Relaxed structures from a DFT study of a vacancy of Pt beside a vacancy of Se in free-standing monolayer 1T-PtSe2

They can include metastable forms and reference structures, such as a clean host or a free molecule. Learned potentials proposed many of the starting structures, and made any amorphous part.

A slab (Pt24Se49, charge +2, net moment 2 μB), relaxed in HSE06:
73
Lattice="18.4601 0 0 -9.23 15.9869 0 0 0 19" pbc="T T F"
Se 9.232 13.524 7.914
Se 9.23 7.479 8.349
Se 7.355 10.679 8.283
Se 11.105 10.678 8.283
Se -5.423 13.903 8.258
Se 5.424 13.903 8.257
Se 5.597 1.089 8.37
Se 9.23 1.09 8.355
Se 12.863 1.09 8.371
Se 7.372 4.283 8.377
Se 11.09 4.283 8.379
Se -1.822 7.386 8.41
Se 1.821 7.384 8.409
Se 5.508 7.46 8.387
Se 12.952 7.46 8.388
Se -3.662 10.638 8.351
Se 0 10.614 8.385
Se 3.662 10.638 8.351
Se -1.806 13.843 8.362
Se 1.806 13.843 8.361
Se 3.648 4.192 8.472
Se 14.82 4.187 8.483
Se -0.001 4.059 8.562
Se 1.642 0.779 8.831
Se 16.816 0.78 8.825
Pt -7.399 12.88 9.441
Pt 7.4 12.881 9.44
Pt -5.54 9.622 9.644
Pt 5.54 9.622 9.643
Pt 9.23 9.644 9.59
Pt -3.661 12.783 9.636
Pt 3.661 12.783 9.635
Pt 5.553 3.199 9.711
Pt 9.23 3.216 9.672
Pt 12.908 3.199 9.714
Pt 0 6.299 9.734
Pt 3.694 6.359 9.706
Pt 7.385 6.421 9.672
Pt 11.075 6.421 9.673
Pt 14.765 6.36 9.708
Pt -1.843 9.547 9.679
Pt 1.843 9.546 9.678
Pt 0 12.755 9.684
Pt -5.391 15.969 9.681
Pt -1.807 15.984 9.67
Pt 1.807 15.983 9.67
Pt 5.391 15.968 9.68
Pt 1.849 3.063 9.85
Pt 16.609 3.067 9.85
Se -7.532 15.146 10.614
Se 7.532 15.148 10.611
Se 9.23 11.849 10.795
Se 7.411 8.584 10.934
Se 11.048 8.584 10.935
Se -5.609 11.825 10.874
Se 5.61 11.826 10.873
Se 7.41 2.137 10.981
Se 11.05 2.137 10.981
Se -1.863 5.23 11.022
Se 1.864 5.231 11.021
Se 5.568 5.34 11.01
Se 12.891 5.34 11.013
Se 9.23 5.36 10.971
Se -3.723 8.515 10.966
Se 0 8.465 10.987
Se 3.722 8.516 10.966
Se -1.858 11.685 10.975
Se 1.858 11.685 10.975
Se -3.611 14.884 10.979
Se 0 14.895 10.984
Se 3.612 14.884 10.979
Se 3.775 2.065 11.083
Se 14.685 2.062 11.086

A slab (Pt24Se49, charge +2), relaxed in HSE06:
73
Lattice="18.4601 0 0 -9.23 15.9869 0 0 0 19" pbc="T T F"
Se 9.23 13.483 7.907
Se 7.355 10.683 8.293
Se 11.105 10.682 8.293
Se -5.424 13.903 8.269
Se 5.424 13.903 8.268
Se 5.597 1.089 8.379
Se 9.23 1.09 8.363
Se 12.864 1.09 8.38
Se 7.373 4.284 8.384
Se 11.091 4.284 8.386
Se -1.823 7.387 8.417
Se 1.82 7.386 8.417
Se 5.508 7.46 8.394
Se 9.231 7.481 8.356
Se 12.953 7.46 8.396
Se -3.663 10.64 8.362
Se -0.001 10.615 8.395
Se 3.662 10.639 8.362
Se -1.806 13.844 8.372
Se 1.805 13.844 8.372
Se 3.647 4.195 8.483
Se 14.824 4.188 8.496
Se -0.001 4.056 8.571
Se 1.643 0.773 8.839
Se 16.819 0.77 8.835
Pt -7.4 12.882 9.451
Pt 7.4 12.882 9.451
Pt 9.23 9.646 9.597
Pt -3.661 12.783 9.647
Pt 3.66 12.783 9.646
Pt 5.554 3.201 9.719
Pt 9.231 3.217 9.679
Pt 12.907 3.2 9.723
Pt -0.001 6.299 9.738
Pt 3.695 6.361 9.714
Pt 7.385 6.422 9.678
Pt 11.075 6.422 9.68
Pt 14.764 6.363 9.717
Pt -1.844 9.547 9.689
Pt 1.843 9.547 9.688
Pt -5.541 9.624 9.653
Pt 5.54 9.624 9.652
Pt 0 12.756 9.694
Pt -5.39 15.968 9.691
Pt -1.807 15.984 9.679
Pt 1.807 15.984 9.68
Pt 5.39 15.967 9.691
Pt 1.852 3.06 9.856
Pt 16.606 3.064 9.856
Se -7.532 15.147 10.625
Se 7.532 15.148 10.624
Se 9.229 11.851 10.803
Se 7.411 8.585 10.94
Se 11.047 8.585 10.941
Se -5.608 11.825 10.885
Se 5.608 11.825 10.885
Se 7.411 2.138 10.988
Se 11.05 2.138 10.989
Se -1.864 5.228 11.024
Se 1.865 5.229 11.023
Se 5.569 5.342 11.018
Se 12.89 5.342 11.022
Se 9.23 5.361 10.978
Se -3.722 8.515 10.976
Se 0 8.463 10.995
Se 3.721 8.515 10.975
Se -1.857 11.685 10.986
Se 1.857 11.684 10.985
Se -3.61 14.885 10.99
Se 0 14.896 10.994
Se 3.611 14.885 10.99
Se 3.777 2.067 11.088
Se 14.685 2.062 11.093

A slab (Pt24Se49, charge +1, net moment 3 μB), relaxed in HSE06:
73
Lattice="18.4601 0 0 -9.23 15.9869 0 0 0 19" pbc="T T F"
Se 9.231 13.546 7.942
Se 5.6 1.088 8.346
Se 9.23 1.093 8.321
Se 12.86 1.088 8.346
Se 7.388 4.3 8.341
Se 11.072 4.3 8.341
Se 9.23 7.503 8.334
Se -3.669 10.632 8.336
Se 3.669 10.632 8.337
Se 7.361 10.691 8.288
Se 11.099 10.692 8.287
Se -1.808 13.834 8.33
Se 1.809 13.834 8.33
Se -5.432 13.898 8.254
Se 5.433 13.897 8.254
Se 3.753 4.249 8.374
Se 14.706 4.25 8.373
Se -1.822 7.371 8.402
Se 1.823 7.371 8.402
Se 5.52 7.479 8.369
Se 12.94 7.479 8.369
Se 0 10.601 8.359
Se 0 4.018 8.634
Se 1.646 0.786 8.87
Se 16.813 0.786 8.867
Pt -7.397 12.887 9.457
Pt 7.398 12.887 9.457
Pt 9.23 3.219 9.639
Pt 7.39 6.429 9.65
Pt 11.07 6.429 9.65
Pt -5.541 9.625 9.638
Pt 5.541 9.625 9.639
Pt 9.23 9.654 9.594
Pt -3.658 12.779 9.617
Pt 3.658 12.779 9.618
Pt -1.802 15.979 9.636
Pt 1.803 15.979 9.637
Pt 5.582 3.204 9.675
Pt 12.877 3.204 9.674
Pt 0 6.287 9.737
Pt 3.707 6.358 9.683
Pt 14.753 6.358 9.683
Pt -1.842 9.538 9.659
Pt 1.843 9.538 9.659
Pt 0 12.748 9.651
Pt -5.378 15.973 9.674
Pt 5.379 15.973 9.674
Pt 1.875 3.044 9.885
Pt 16.585 3.045 9.884
Se -7.507 15.144 10.638
Se 7.508 15.145 10.636
Se 9.23 11.855 10.811
Se 9.23 5.355 10.944
Se 7.41 8.585 10.928
Se 11.05 8.585 10.928
Se -1.852 11.682 10.949
Se 1.852 11.682 10.949
Se -5.598 11.83 10.874
Se 5.598 11.831 10.875
Se 0 14.886 10.949
Se 7.424 2.123 10.958
Se 11.036 2.123 10.958
Se -1.892 5.238 11.003
Se 1.892 5.238 11.003
Se 5.581 5.335 10.977
Se 12.879 5.335 10.977
Se -3.719 8.519 10.956
Se 0 8.469 10.969
Se 3.719 8.519 10.956
Se -3.593 14.88 10.958
Se 3.594 14.88 10.958
Se 3.828 2.076 11.058
Se 14.632 2.077 11.057

A slab (Pt24Se49, charge +1, net moment 1 μB), relaxed in HSE06:
73
Lattice="18.4601 0 0 -9.23 15.9869 0 0 0 19" pbc="T T F"
Se 9.226 13.455 7.896
Se 7.349 10.694 8.325
Se 11.107 10.694 8.321
Se -5.429 13.895 8.285
Se 5.427 13.892 8.289
Se 5.596 1.095 8.392
Se 9.227 1.093 8.377
Se 12.859 1.09 8.384
Se 7.363 4.285 8.406
Se 11.075 4.286 8.396
Se -1.823 7.384 8.415
Se 1.833 7.391 8.417
Se 5.511 7.457 8.41
Se 9.225 7.483 8.375
Se 12.942 7.461 8.4
Se -3.669 10.64 8.372
Se 0.003 10.621 8.391
Se 3.67 10.641 8.378
Se 1.807 13.849 8.377
Se -1.806 13.851 8.375
Se 3.627 4.176 8.517
Se 14.779 4.206 8.45
Se 0.005 4.053 8.564
Se 1.634 0.767 8.821
Se 16.818 0.773 8.828
Pt -7.396 12.877 9.472
Pt 7.393 12.878 9.477
Pt 9.23 9.653 9.611
Pt 11.038 -0.002 9.687
Pt 5.547 3.2 9.742
Pt 9.226 3.218 9.695
Pt 12.903 3.202 9.72
Pt 0.002 6.297 9.73
Pt 3.695 6.364 9.726
Pt 7.385 6.425 9.699
Pt 11.072 6.424 9.691
Pt 14.766 6.359 9.711
Pt -1.843 9.546 9.684
Pt 1.843 9.549 9.69
Pt -5.544 9.625 9.666
Pt 5.543 9.626 9.673
Pt -3.66 12.781 9.655
Pt -0.001 12.757 9.695
Pt 3.659 12.783 9.66
Pt -5.397 15.966 9.694
Pt -1.81 15.985 9.69
Pt 5.394 15.971 9.691
Pt 1.853 3.063 9.855
Pt 16.618 3.051 9.85
Se -7.54 15.149 10.606
Se 7.538 15.148 10.609
Se 9.231 11.86 10.804
Se -5.577 11.809 10.921
Se 5.578 11.808 10.925
Se 7.406 2.137 11.004
Se 11.049 2.138 10.999
Se -1.862 5.23 11.014
Se 1.855 5.226 11.024
Se 5.564 5.345 11.039
Se 12.897 5.342 11.017
Se 9.23 5.361 10.995
Se -3.702 8.507 10.987
Se -0.002 8.46 10.989
Se 3.702 8.507 10.994
Se 7.412 8.589 10.957
Se 11.051 8.588 10.952
Se -1.852 11.679 10.985
Se 1.847 11.682 10.99
Se -3.616 14.883 10.995
Se -0.002 14.894 10.999
Se 3.613 14.888 10.995
Se 3.763 2.056 11.104
Se 14.689 2.075 11.076

A slab (Pt24Se49, charge +1, net moment 1 μB), relaxed in HSE06:
73
Lattice="18.4601 0 0 -9.23 15.9869 0 0 0 19" pbc="T T F"
Se 9.231 13.46 7.901
Se 7.351 10.695 8.324
Se 11.11 10.695 8.325
Se -5.429 13.896 8.29
Se 5.428 13.897 8.289
Se 5.599 1.093 8.39
Se 9.23 1.095 8.381
Se 12.862 1.095 8.393
Se 7.377 4.286 8.404
Se 11.09 4.286 8.408
Se -1.829 7.391 8.419
Se 1.825 7.389 8.418
Se 5.514 7.46 8.406
Se 9.231 7.483 8.378
Se 12.947 7.459 8.41
Se -3.67 10.643 8.378
Se -0.001 10.624 8.393
Se 3.669 10.642 8.376
Se -1.808 13.852 8.379
Se 1.806 13.853 8.379
Se 3.655 4.194 8.479
Se 14.821 4.185 8.502
Se -0.002 4.058 8.564
Se 1.639 0.775 8.829
Se 16.823 0.773 8.826
Pt -7.395 12.879 9.477
Pt 7.395 12.879 9.475
Pt 9.23 9.655 9.613
Pt 7.421 0 9.692
Pt 11.039 0 9.693
Pt 5.551 3.202 9.731
Pt 9.231 3.219 9.7
Pt 12.911 3.202 9.739
Pt -0.001 6.3 9.733
Pt 3.692 6.362 9.719
Pt 7.386 6.426 9.698
Pt 11.074 6.426 9.7
Pt 14.766 6.364 9.725
Pt 1.843 9.55 9.689
Pt -5.544 9.627 9.673
Pt -1.844 9.551 9.691
Pt 5.543 9.627 9.671
Pt -3.661 12.785 9.66
Pt 0 12.76 9.698
Pt 3.66 12.784 9.659
Pt -5.397 15.971 9.695
Pt 5.397 15.97 9.696
Pt 1.843 3.059 9.855
Pt 16.612 3.063 9.856
Se -7.543 15.151 10.608
Se 7.543 15.152 10.607
Se 9.229 11.861 10.806
Se -5.579 11.811 10.925
Se 5.578 11.812 10.924
Se 7.407 2.14 11.004
Se 11.054 2.14 11.006
Se -1.856 5.231 11.027
Se 1.858 5.233 11.024
Se 5.561 5.345 11.027
Se 12.898 5.346 11.035
Se 9.229 5.363 11
Se -3.702 8.509 10.994
Se 0 8.464 10.993
Se 3.701 8.509 10.992
Se 7.409 8.59 10.956
Se 11.049 8.59 10.958
Se -1.85 11.684 10.991
Se 1.85 11.683 10.989
Se -3.615 14.888 10.998
Se 0 14.896 11.003
Se 3.615 14.886 10.998
Se 3.766 2.07 11.09
Se 14.696 2.064 11.099

A slab (Pt24Se49), relaxed in HSE06:
73
Lattice="18.4601 0 0 -9.23 15.9869 0 0 0 19" pbc="T T F"
Se 9.23 13.469 7.905
Se 7.351 10.676 8.346
Se 11.109 10.676 8.346
Se -5.437 13.896 8.296
Se 5.437 13.897 8.296
Se 5.595 1.098 8.409
Se 9.23 1.098 8.408
Se 12.865 1.098 8.409
Se 7.382 4.283 8.441
Se 11.078 4.283 8.441
Se -1.835 7.392 8.427
Se 1.835 7.392 8.428
Se 5.521 7.453 8.436
Se 9.23 7.468 8.42
Se 12.939 7.453 8.436
Se -3.679 10.638 8.389
Se 0 10.625 8.397
Se 3.679 10.638 8.389
Se -1.812 13.855 8.386
Se 1.812 13.855 8.386
Se 0 4.084 8.543
Se 3.679 4.21 8.467
Se 14.782 4.209 8.468
Se 1.641 0.817 8.825
Se 16.82 0.816 8.826
Pt -7.397 12.873 9.482
Pt 7.398 12.873 9.482
Pt 9.23 9.646 9.643
Pt 7.414 -0.001 9.707
Pt 11.046 -0.001 9.707
Pt 9.23 3.213 9.737
Pt 0 6.307 9.733
Pt 3.68 6.354 9.743
Pt 7.382 6.416 9.738
Pt 11.079 6.416 9.738
Pt 14.78 6.353 9.743
Pt -5.542 9.62 9.697
Pt -1.843 9.553 9.697
Pt 1.843 9.553 9.697
Pt 5.542 9.621 9.697
Pt -3.667 12.786 9.664
Pt 0 12.762 9.701
Pt 3.667 12.786 9.664
Pt -5.417 15.978 9.699
Pt 5.417 15.978 9.699
Pt 1.815 3.073 9.838
Pt 16.645 3.073 9.838
Pt 5.54 3.197 9.755
Pt 12.92 3.197 9.755
Se -7.566 15.153 10.594
Se 7.567 15.153 10.594
Se 9.23 11.862 10.815
Se -5.58 11.818 10.936
Se 5.58 11.818 10.936
Se 7.4 2.126 11.035
Se 11.061 2.126 11.035
Se -1.84 5.244 11.043
Se 1.84 5.244 11.043
Se 9.23 5.353 11.041
Se -3.692 8.512 11.011
Se 0 8.472 10.997
Se 3.692 8.513 11.012
Se 7.405 8.587 10.988
Se 11.055 8.587 10.988
Se -1.85 11.69 10.993
Se 1.85 11.69 10.993
Se -3.629 14.887 11.003
Se 0 14.892 11.012
Se 3.629 14.887 11.003
Se 3.739 2.074 11.095
Se 14.722 2.074 11.095
Se 5.544 5.334 11.053
Se 12.916 5.334 11.053

A slab (Pt24Se49, net moment 2 μB), relaxed in HSE06:
73
Lattice="18.4601 0 0 -9.23 15.9869 0 0 0 19" pbc="T T F"
Se 9.23 13.481 7.922
Se 7.353 10.699 8.334
Se 11.107 10.699 8.334
Se -5.435 13.89 8.289
Se 5.435 13.89 8.289
Se 5.604 1.091 8.376
Se 9.23 1.096 8.358
Se 12.856 1.091 8.376
Se 3.759 4.248 8.398
Se 14.702 4.248 8.398
Se 7.391 4.3 8.38
Se 11.069 4.3 8.38
Se -1.827 7.373 8.423
Se 1.827 7.373 8.423
Se 5.526 7.476 8.401
Se 9.23 7.5 8.372
Se 12.934 7.476 8.401
Se -3.675 10.632 8.371
Se 0 10.608 8.377
Se 3.676 10.632 8.371
Se -1.809 13.841 8.356
Se 1.809 13.841 8.356
Se 0 4.016 8.647
Se 1.645 0.783 8.868
Se 16.815 0.784 8.868
Pt -7.393 12.881 9.489
Pt 7.393 12.881 9.489
Pt 9.23 9.66 9.623
Pt -3.658 12.778 9.648
Pt 3.658 12.778 9.648
Pt 5.58 3.205 9.708
Pt 9.23 3.22 9.679
Pt 12.88 3.205 9.708
Pt 3.706 6.36 9.709
Pt 7.391 6.431 9.687
Pt 11.069 6.431 9.687
Pt 14.754 6.36 9.709
Pt -1.842 9.539 9.68
Pt 1.842 9.539 9.68
Pt -5.544 9.627 9.676
Pt 5.544 9.627 9.676
Pt 0 12.75 9.675
Pt -5.384 15.973 9.695
Pt -1.805 15.98 9.669
Pt 1.805 15.98 9.669
Pt 5.384 15.973 9.694
Pt 0 6.286 9.751
Pt 1.871 3.04 9.902
Pt 16.59 3.04 9.902
Se -7.523 15.147 10.628
Se 7.523 15.147 10.627
Se 9.23 11.865 10.82
Se -5.569 11.816 10.931
Se 5.569 11.816 10.931
Se 7.42 2.122 10.994
Se 11.04 2.122 10.994
Se -1.887 5.235 11.019
Se 1.887 5.235 11.019
Se 5.575 5.338 11.009
Se 12.885 5.338 11.009
Se 9.23 5.356 10.985
Se -3.698 8.51 10.995
Se 0 8.467 10.987
Se 3.698 8.51 10.995
Se 7.409 8.589 10.96
Se 11.051 8.589 10.96
Se -1.845 11.679 10.974
Se 1.845 11.679 10.974
Se -3.599 14.879 10.984
Se 0 14.884 10.979
Se 3.599 14.879 10.984
Se 3.818 2.074 11.078
Se 14.642 2.074 11.078

A slab (Pt24Se49), relaxed in HSE06:
73
Lattice="18.4601 0 0 -9.23 15.9869 0 0 0 19" pbc="T T F"
Se 2.04 1.325 7.787
Se 5.508 1.05 8.107
Se -0.068 4.269 8.127
Se 3.729 4.311 8.087
Se -5.545 13.767 8.068
Se 9.219 1.062 8.197
Se 11.081 4.244 8.22
Se 7.393 4.266 8.171
Se 12.914 7.437 8.196
Se -1.864 7.469 8.181
Se 1.847 7.473 8.156
Se 5.555 7.477 8.17
Se 9.231 7.455 8.199
Se -3.679 10.627 8.168
Se 11.099 10.592 8.188
Se 0.015 10.667 8.183
Se 3.729 10.7 8.211
Se 7.45 10.743 8.241
Se -1.841 13.853 8.16
Se 1.887 13.868 8.242
Se 12.977 1.065 8.292
Se 14.761 4.285 8.257
Se 5.616 13.919 8.368
Se 9.361 14.135 8.54
Se 16.829 0.973 8.775
Pt 3.57 0.001 9.248
Pt 1.872 3.251 9.245
Pt 5.508 3.191 9.404
Pt -0.01 6.394 9.448
Pt 3.688 6.391 9.448
Pt -3.697 12.777 9.436
Pt 11.067 0.005 9.538
Pt 9.215 3.187 9.505
Pt 16.568 3.202 9.49
Pt -3.693 6.407 9.518
Pt 7.378 6.391 9.488
Pt 11.072 6.383 9.511
Pt -5.514 9.565 9.499
Pt -1.831 9.596 9.485
Pt 1.863 9.601 9.476
Pt 5.569 9.626 9.502
Pt 9.253 9.581 9.521
Pt -7.324 12.693 9.475
Pt 0.004 12.799 9.487
Pt -1.901 15.985 9.452
Pt 12.928 3.214 9.557
Pt 3.72 12.806 9.565
Pt 14.771 0.003 9.721
Pt 7.457 12.86 9.667
Se -7.75 15.002 10.313
Se 3.583 2.094 10.605
Se 7.318 2.127 10.748
Se 1.817 5.279 10.721
Se -3.834 14.929 10.688
Se 11.059 2.142 10.825
Se -1.824 5.344 10.791
Se 5.516 5.302 10.754
Se 9.214 5.323 10.806
Se 12.915 5.357 10.844
Se -3.665 8.533 10.806
Se 0.021 8.524 10.773
Se 3.709 8.518 10.763
Se 7.391 8.52 10.8
Se 11.096 8.504 10.815
Se -5.489 11.694 10.783
Se -1.854 11.739 10.772
Se 1.842 11.717 10.801
Se 5.591 11.734 10.837
Se -0.055 14.931 10.788
Se 14.793 2.2 10.899
Se 9.319 11.68 10.87
Se 3.621 14.914 10.904
Se 7.11 14.767 11.213

A slab (Pt24Se49), relaxed in HSE06:
73
Lattice="18.4601 0 0 -9.23 15.9869 0 0 0 19" pbc="T T F"
Se 9.23 13.477 7.914
Se 7.352 10.691 8.337
Se 11.108 10.691 8.337
Se -5.434 13.891 8.29
Se 5.434 13.891 8.29
Se 5.602 1.092 8.386
Se 9.23 1.096 8.374
Se 12.858 1.092 8.386
Se 3.729 4.231 8.421
Se 14.731 4.231 8.421
Se 7.389 4.293 8.4
Se 11.071 4.293 8.4
Se -1.829 7.377 8.426
Se 1.829 7.377 8.426
Se 5.524 7.467 8.412
Se 9.23 7.489 8.387
Se 12.936 7.467 8.412
Se -3.676 10.632 8.377
Se 0 10.611 8.384
Se 3.676 10.632 8.376
Se -1.809 13.844 8.365
Se 1.81 13.844 8.365
Se 0 4.036 8.614
Se 1.645 0.791 8.851
Se 16.815 0.792 8.851
Pt -7.394 12.878 9.484
Pt 7.394 12.878 9.484
Pt 9.23 9.654 9.628
Pt 5.566 3.2 9.723
Pt 9.23 3.216 9.699
Pt 12.894 3.2 9.723
Pt 0 6.291 9.747
Pt 3.697 6.355 9.721
Pt 7.388 6.424 9.704
Pt 11.072 6.424 9.704
Pt 14.763 6.356 9.72
Pt -1.843 9.542 9.686
Pt 1.843 9.542 9.686
Pt -5.544 9.623 9.682
Pt 5.544 9.623 9.682
Pt -3.66 12.779 9.653
Pt 0 12.752 9.683
Pt 3.66 12.779 9.653
Pt -5.392 15.973 9.695
Pt -1.808 15.98 9.682
Pt 1.808 15.98 9.682
Pt 5.393 15.973 9.695
Pt 1.852 3.05 9.882
Pt 16.608 3.051 9.882
Se -7.536 15.151 10.613
Se 7.537 15.151 10.613
Se 9.23 11.864 10.816
Se -5.573 11.816 10.931
Se 5.573 11.816 10.931
Se 7.414 2.122 11.008
Se 11.046 2.122 11.008
Se -1.873 5.237 11.03
Se 1.873 5.237 11.03
Se 5.565 5.335 11.023
Se 12.896 5.335 11.023
Se 9.23 5.353 11.004
Se -3.697 8.509 11
Se 0 8.467 10.992
Se 3.697 8.509 11
Se 7.408 8.587 10.969
Se 11.052 8.587 10.969
Se -1.847 11.681 10.98
Se 1.847 11.681 10.98
Se -3.609 14.88 10.99
Se 0 14.885 10.99
Se 3.609 14.88 10.99
Se 3.795 2.072 11.086
Se 14.666 2.072 11.086

A slab (Pt24Se49, charge -1, net moment 1 μB), relaxed in r2SCAN+rVV10:
73
Lattice="18.4222 0 0 -9.2111 15.9541 0 0 0 19" pbc="T T F"
Se 9.164 13.469 7.936
Se 5.562 1.088 8.347
Se 9.221 1.091 8.345
Se 3.72 4.223 8.348
Se -3.692 10.628 8.333
Se -0.006 10.611 8.324
Se 3.676 10.603 8.32
Se 7.334 10.602 8.283
Se 11.064 10.662 8.313
Se -1.822 13.83 8.319
Se 1.826 13.827 8.321
Se 5.472 13.85 8.277
Se -5.473 13.873 8.262
Se 12.878 1.093 8.356
Se 7.376 4.257 8.375
Se 11.053 4.274 8.382
Se 14.715 4.26 8.39
Se -1.84 7.397 8.371
Se 1.83 7.383 8.353
Se 5.515 7.417 8.356
Se 9.211 7.44 8.359
Se 12.894 7.46 8.382
Se 0.011 4.114 8.477
Se 16.699 0.978 8.63
Se 1.56 0.818 8.834
Pt 7.362 12.781 9.513
Pt -7.414 12.855 9.491
Pt 1.834 9.537 9.648
Pt 9.206 9.604 9.623
Pt 0 12.745 9.648
Pt 3.67 12.748 9.625
Pt -3.677 12.772 9.627
Pt 7.394 0 9.661
Pt 16.553 3.141 9.715
Pt 5.526 3.186 9.704
Pt 9.217 3.197 9.7
Pt 12.899 3.198 9.71
Pt 0.001 6.319 9.695
Pt 3.67 6.333 9.682
Pt 7.365 6.386 9.691
Pt 11.053 6.4 9.705
Pt 14.739 6.37 9.712
Pt -5.543 9.614 9.675
Pt -1.848 9.552 9.657
Pt 5.517 9.565 9.654
Pt 1.838 15.95 9.664
Pt 5.485 15.938 9.671
Pt -5.443 15.951 9.672
Pt 1.788 3.064 9.821
Se -7.59 15.122 10.618
Se 7.454 14.918 10.767
Se 5.537 11.733 10.939
Se -5.578 11.806 10.938
Se 9.204 11.788 10.853
Se 7.382 2.114 11.015
Se 11.055 2.112 11.013
Se 14.726 2.087 11.041
Se 1.84 5.248 11.01
Se -1.84 5.279 11.037
Se 5.524 5.315 11.02
Se 9.209 5.33 11.025
Se 12.889 5.331 11.043
Se -3.685 8.523 11.009
Se -0.006 8.483 10.981
Se 3.661 8.479 10.992
Se 7.375 8.542 10.972
Se 11.036 8.559 10.991
Se -1.851 11.686 10.967
Se 1.84 11.669 10.963
Se 3.648 14.847 10.981
Se -3.632 14.869 10.983
Se 0.007 14.866 10.981
Se 3.717 2.088 11.064

A slab (Pt24Se49, charge -1, net moment 1 μB), relaxed in r2SCAN+rVV10:
73
Lattice="18.4222 0 0 -9.2111 15.9541 0 0 0 19" pbc="T T F"
Se 9.212 13.462 7.906
Se 7.339 10.645 8.319
Se 11.084 10.644 8.319
Se -1.813 13.817 8.34
Se 1.813 13.817 8.339
Se -5.442 13.863 8.275
Se 5.442 13.863 8.274
Se 5.577 1.093 8.374
Se 9.211 1.096 8.362
Se 12.845 1.093 8.373
Se 3.762 4.257 8.374
Se 7.378 4.281 8.393
Se 11.045 4.28 8.393
Se 14.659 4.257 8.372
Se -1.83 7.364 8.406
Se 1.83 7.364 8.407
Se 5.518 7.45 8.402
Se 12.905 7.449 8.402
Se 9.211 7.458 8.382
Se -3.678 10.607 8.355
Se 0 10.591 8.355
Se 3.679 10.607 8.355
Se 0 4.048 8.577
Se 1.624 0.846 8.855
Se 16.798 0.844 8.852
Pt -7.384 12.841 9.491
Pt 7.385 12.842 9.49
Pt 9.211 9.622 9.641
Pt -3.662 12.754 9.648
Pt 3.662 12.754 9.648
Pt 5.551 3.193 9.731
Pt 9.211 3.205 9.714
Pt 12.872 3.193 9.731
Pt 0 6.286 9.746
Pt 3.682 6.341 9.733
Pt 14.741 6.341 9.732
Pt 7.37 6.403 9.72
Pt 11.053 6.403 9.72
Pt -1.839 9.527 9.684
Pt 1.84 9.527 9.685
Pt -5.532 9.599 9.693
Pt 5.533 9.6 9.693
Pt 0 12.73 9.675
Pt -5.413 15.943 9.698
Pt -1.813 15.947 9.683
Pt 1.813 15.947 9.682
Pt 5.412 15.943 9.697
Pt 1.847 3.055 9.859
Pt 16.578 3.054 9.86
Se -7.544 15.083 10.639
Se 7.545 15.085 10.636
Se 9.211 11.824 10.85
Se 7.391 2.107 11.041
Se 11.032 2.107 11.041
Se 9.211 5.334 11.043
Se -3.68 8.499 11.034
Se 0 8.464 11.014
Se 3.681 8.5 11.034
Se 7.388 8.565 11.005
Se 11.035 8.564 11.004
Se -1.844 11.665 10.994
Se 1.845 11.666 10.994
Se -5.566 11.796 10.957
Se 5.567 11.797 10.957
Se -3.61 14.847 11.009
Se 3.611 14.848 11.009
Se 0 14.854 11.005
Se 3.763 2.079 11.094
Se 14.66 2.079 11.093
Se -1.86 5.24 11.059
Se 1.861 5.242 11.061
Se 5.544 5.32 11.056
Se 12.879 5.32 11.055

A slab (Pt24Se49, charge -1, net moment 1 μB), relaxed in r2SCAN+rVV10:
73
Lattice="18.4222 0 0 -9.2111 15.9541 0 0 0 19" pbc="T T F"
Se 2.045 1.31 7.754
Se 3.745 4.326 8.045
Se 5.484 1.048 8.105
Se -0.073 4.257 8.094
Se -1.862 7.45 8.145
Se 1.852 7.467 8.121
Se -3.684 10.606 8.149
Se -5.554 13.742 8.066
Se -1.849 13.83 8.142
Se 9.188 1.068 8.186
Se 11.045 4.234 8.22
Se 7.383 4.259 8.173
Se 14.693 4.269 8.188
Se 9.214 7.447 8.212
Se 12.878 7.42 8.185
Se 5.558 7.47 8.157
Se 0.011 10.649 8.15
Se 11.063 10.58 8.196
Se 3.728 10.681 8.192
Se 7.442 10.738 8.249
Se 1.878 13.842 8.217
Se 12.941 1.059 8.257
Se 5.603 13.875 8.333
Se 16.649 1.027 8.437
Se 9.308 14.156 8.572
Pt 1.837 3.24 9.241
Pt 3.542 0 9.265
Pt 5.478 3.185 9.417
Pt -0.005 6.383 9.429
Pt 3.68 6.385 9.445
Pt -3.699 12.752 9.44
Pt 7.304 -0.001 9.464
Pt 11.042 0.005 9.538
Pt 9.192 3.178 9.531
Pt 16.573 3.196 9.462
Pt -3.674 6.371 9.506
Pt 7.36 6.38 9.513
Pt 11.053 6.365 9.534
Pt -5.508 9.545 9.51
Pt -1.832 9.573 9.475
Pt 1.858 9.587 9.469
Pt 5.558 9.614 9.515
Pt 11.096 12.684 9.5
Pt -0.002 12.774 9.482
Pt 12.916 3.193 9.556
Pt 9.231 9.568 9.555
Pt 3.711 12.785 9.564
Pt 14.753 0.008 9.672
Pt 7.439 12.854 9.693
Se -7.736 14.999 10.369
Se 3.55 2.095 10.631
Se 1.81 5.264 10.719
Se -3.835 14.896 10.723
Se 7.292 2.115 10.79
Se -1.801 5.319 10.795
Se 5.49 5.293 10.78
Se -3.651 8.501 10.82
Se 0.02 8.51 10.781
Se 3.691 8.51 10.79
Se 7.365 8.507 10.846
Se -5.479 11.672 10.818
Se -1.853 11.712 10.788
Se 1.832 11.698 10.82
Se -0.058 14.894 10.818
Se 11.041 2.125 10.86
Se 14.796 2.179 10.896
Se 9.194 5.309 10.854
Se 12.909 5.328 10.861
Se 11.078 8.486 10.859
Se 5.565 11.718 10.872
Se 9.29 11.674 10.92
Se 3.631 14.895 10.916
Se 7.046 14.753 11.246
